Relaxed structures: Fm-3m Al(100) on I4/mcm TlInSe2(100)

15 cells of Al(100) on 2 of TlInSe2(100), with [011] along [010]; the film is strained by −2.4% and −4.4% in the plane and +3.9% along its normal. The learned potential PET-MAD placed the film on the substrate, for up to three pairs of terminations. DFT then relaxed up to 6 Å on each side of the interface, with the rest of the substrate held and the rest of the film rigid, and the same atoms of each slab alone.

The interface (Al90In24Se48Tl24), relaxed in r2SCAN+rVV10:
186
Lattice="0 8.0701 0 -13.7324 0 0 0 0 50.4" pbc="T T F"
Se -6.873 1.442 7.348
Se -0.007 1.442 7.348
Se -10.309 6.632 7.346
Se -3.443 6.632 7.346
In -12.021 0.009 8.646
In -5.154 0.009 8.646
In -8.588 8.065 8.642
In -1.722 8.065 8.642
Tl -8.588 4.011 8.83
Tl -1.722 4.011 8.83
Tl -12.021 4.059 8.833
Tl -5.155 4.059 8.833
Se -10.299 1.412 10.085
Se -3.433 1.412 10.085
Se -6.868 6.66 10.084
Se -0.002 6.66 10.084
Se -6.866 2.636 11.354
Se 0 2.636 11.354
Se -10.299 5.432 11.353
Se -3.433 5.432 11.353
Tl -12.016 0 12.747
Tl -8.583 0 12.747
Tl -5.15 0 12.747
Tl -1.716 0 12.747
In -12.016 4.035 12.747
In -8.583 4.035 12.747
In -5.15 4.035 12.747
In -1.716 4.035 12.747
Se -10.299 2.634 14.148
Se -3.433 2.634 14.148
Se -6.866 5.436 14.148
Se 0 5.436 14.148
Se -6.866 1.401 15.381
Se 0 1.401 15.381
Se -10.299 6.669 15.381
Se -3.433 6.669 15.381
In -12.016 0 16.782
In -8.583 0 16.782
In -5.15 0 16.782
In -1.716 0 16.782
Tl -12.016 4.035 16.782
Tl -8.583 4.035 16.782
Tl -5.15 4.035 16.782
Tl -1.716 4.035 16.782
Se -10.299 1.401 18.183
Se -3.433 1.401 18.183
Se -6.866 6.669 18.183
Se 0 6.669 18.183
Se -6.866 2.634 19.416
Se 0 2.634 19.416
Se -10.299 5.436 19.416
Se -3.433 5.436 19.416
Tl -12.016 0 20.817
Tl -8.583 0 20.817
Tl -5.15 0 20.817
Tl -1.716 0 20.817
In -12.016 4.035 20.817
In -8.583 4.035 20.817
In -5.15 4.035 20.817
In -1.716 4.035 20.817
Se -10.299 2.634 22.218
Se -3.433 2.634 22.218
Se -6.866 5.436 22.218
Se 0 5.436 22.218
Se -6.866 1.401 23.451
Se 0 1.401 23.451
Se -10.299 6.669 23.451
Se -3.433 6.669 23.451
In -12.016 0 24.852
In -8.583 0 24.852
In -5.15 0 24.852
In -1.716 0 24.852
Tl -12.016 4.035 24.852
Tl -8.583 4.035 24.852
Tl -5.15 4.035 24.852
Tl -1.716 4.035 24.852
Se -10.296 1.37 26.29
Se -3.445 1.388 26.263
Se -13.72 6.679 26.261
Se -6.868 6.701 26.292
Se -0.017 2.532 27.357
Se -3.41 5.539 27.368
Se -6.888 2.551 27.488
Se -10.261 5.515 27.479
In -11.996 3.955 28.639
In -1.714 4.03 28.643
In -5.164 4.12 28.658
In -8.575 4.036 28.838
Tl -4.927 0.021 28.883
Tl -12.198 8.044 28.865
Tl -8.558 8.067 29.004
Tl -1.676 0.02 30.01
Se -10.358 2.545 30.119
Se -3.44 2.705 30.087
Se -13.708 5.366 30.068
Se -6.81 5.512 30.157
Al -11.214 2.729 32.621
Al -2.964 2.748 32.635
Al -0.261 5.29 32.626
Al -11.229 0.008 32.711
Al -0.221 2.602 32.75
Al -5.737 5.335 32.651
Al -8.486 8.057 32.676
Al -5.739 8.05 32.708
Al -3.003 0.025 32.767
Al -5.731 2.649 32.786
Al -8.424 2.676 32.786
Al -11.232 5.414 32.774
Al -8.538 5.36 32.769
Al -3.007 5.437 32.761
Al -0.232 8.016 32.756
Al -12.587 1.329 34.816
Al -9.856 1.338 34.789
Al -7.105 1.318 34.831
Al -4.355 1.344 34.818
Al -1.617 1.336 34.821
Al -12.608 4.021 34.807
Al -9.865 4.015 34.826
Al -7.097 4.035 34.827
Al -4.349 4.026 34.816
Al -1.611 4.023 34.811
Al -12.606 6.705 34.815
Al -9.855 6.729 34.827
Al -7.106 6.71 34.785
Al -4.372 6.722 34.823
Al -1.608 6.708 34.822
Al -11.222 2.672 36.861
Al -8.484 2.679 36.87
Al -5.729 2.684 36.876
Al -2.989 2.678 36.867
Al -0.241 2.685 36.879
Al -11.23 5.363 36.876
Al -8.474 5.371 36.867
Al -5.737 5.375 36.863
Al -2.984 5.363 36.879
Al -0.237 5.37 36.867
Al -11.223 8.06 36.861
Al -8.479 8.059 36.852
Al -5.735 8.058 36.861
Al -2.987 8.058 36.862
Al -0.237 8.061 36.862
Al -12.599 1.334 38.886
Al -9.852 1.334 38.886
Al -7.106 1.334 38.886
Al -4.359 1.334 38.886
Al -1.613 1.334 38.886
Al -12.599 4.024 38.886
Al -9.852 4.024 38.886
Al -7.106 4.024 38.886
Al -4.359 4.024 38.886
Al -1.613 4.024 38.886
Al -12.599 6.714 38.886
Al -9.852 6.714 38.886
Al -7.106 6.714 38.886
Al -4.359 6.714 38.886
Al -1.613 6.714 38.886
Al -11.227 2.677 40.961
Al -8.481 2.677 40.961
Al -5.734 2.677 40.961
Al -2.988 2.677 40.961
Al -0.241 2.677 40.961
Al -11.227 5.367 40.961
Al -8.481 5.367 40.961
Al -5.734 5.367 40.961
Al -2.988 5.367 40.961
Al -0.241 5.367 40.961
Al -11.227 8.057 40.961
Al -8.481 8.057 40.961
Al -5.734 8.057 40.961
Al -2.988 8.057 40.961
Al -0.241 8.057 40.961
Al -12.599 1.331 43.041
Al -9.853 1.331 43.041
Al -7.106 1.331 43.041
Al -4.36 1.331 43.041
Al -1.613 1.331 43.041
Al -12.599 4.021 43.041
Al -9.853 4.021 43.041
Al -7.106 4.021 43.041
Al -4.36 4.021 43.041
Al -1.613 4.021 43.041
Al -12.599 6.711 43.041
Al -9.853 6.711 43.041
Al -7.106 6.711 43.041
Al -4.36 6.711 43.041
Al -1.613 6.711 43.041

The strained slab of Fm-3m Al(100) alone (Al90), relaxed in r2SCAN+rVV10:
90
Lattice="0 8.0701 0 -13.7324 0 0 0 0 24" pbc="T T F"
Al -11.219 2.678 6.841
Al -8.472 2.678 6.841
Al -5.726 2.681 6.841
Al -2.979 2.677 6.841
Al -0.233 2.681 6.841
Al -11.217 5.368 6.841
Al -8.47 5.368 6.841
Al -5.724 5.371 6.841
Al -2.977 5.366 6.84
Al -0.231 5.371 6.841
Al -11.22 8.058 6.841
Al -8.474 8.059 6.841
Al -5.728 8.061 6.841
Al -2.981 8.057 6.84
Al -0.235 8.061 6.841
Al -12.592 1.334 8.938
Al -9.846 1.334 8.938
Al -7.099 1.334 8.938
Al -4.353 1.334 8.938
Al -1.606 1.334 8.938
Al -12.592 4.024 8.938
Al -9.845 4.024 8.938
Al -7.098 4.024 8.938
Al -4.352 4.024 8.938
Al -1.606 4.024 8.938
Al -12.592 6.714 8.938
Al -9.845 6.714 8.938
Al -7.099 6.714 8.938
Al -4.352 6.714 8.938
Al -1.606 6.714 8.938
Al -11.218 2.679 10.995
Al -8.471 2.679 10.995
Al -5.725 2.68 10.995
Al -2.979 2.679 10.995
Al -0.232 2.679 10.995
Al -11.218 5.369 10.995
Al -8.472 5.369 10.995
Al -5.725 5.37 10.995
Al -2.979 5.369 10.995
Al -0.232 5.37 10.995
Al -11.219 8.059 10.995
Al -8.472 8.059 10.995
Al -5.726 8.06 10.995
Al -2.979 8.059 10.995
Al -0.233 8.06 10.995
Al -12.591 1.335 13.029
Al -9.845 1.335 13.029
Al -7.098 1.335 13.029
Al -4.351 1.335 13.029
Al -1.605 1.335 13.029
Al -12.591 4.025 13.029
Al -9.845 4.025 13.029
Al -7.098 4.025 13.029
Al -4.351 4.025 13.029
Al -1.605 4.025 13.029
Al -12.591 6.715 13.029
Al -9.845 6.715 13.029
Al -7.098 6.715 13.029
Al -4.351 6.715 13.029
Al -1.605 6.715 13.029
Al -11.219 2.677 15.105
Al -8.473 2.677 15.105
Al -5.726 2.677 15.105
Al -2.98 2.677 15.105
Al -0.233 2.677 15.105
Al -11.219 5.367 15.105
Al -8.473 5.367 15.105
Al -5.726 5.367 15.105
Al -2.98 5.367 15.105
Al -0.233 5.367 15.105
Al -11.219 8.057 15.105
Al -8.473 8.057 15.105
Al -5.726 8.057 15.105
Al -2.98 8.057 15.105
Al -0.233 8.057 15.105
Al -12.591 1.332 17.185
Al -9.845 1.332 17.185
Al -7.098 1.332 17.185
Al -4.352 1.332 17.185
Al -1.605 1.332 17.185
Al -12.591 4.022 17.185
Al -9.845 4.022 17.185
Al -7.098 4.022 17.185
Al -4.352 4.022 17.185
Al -1.605 4.022 17.185
Al -12.591 6.712 17.185
Al -9.845 6.712 17.185
Al -7.098 6.712 17.185
Al -4.352 6.712 17.185
Al -1.605 6.712 17.185
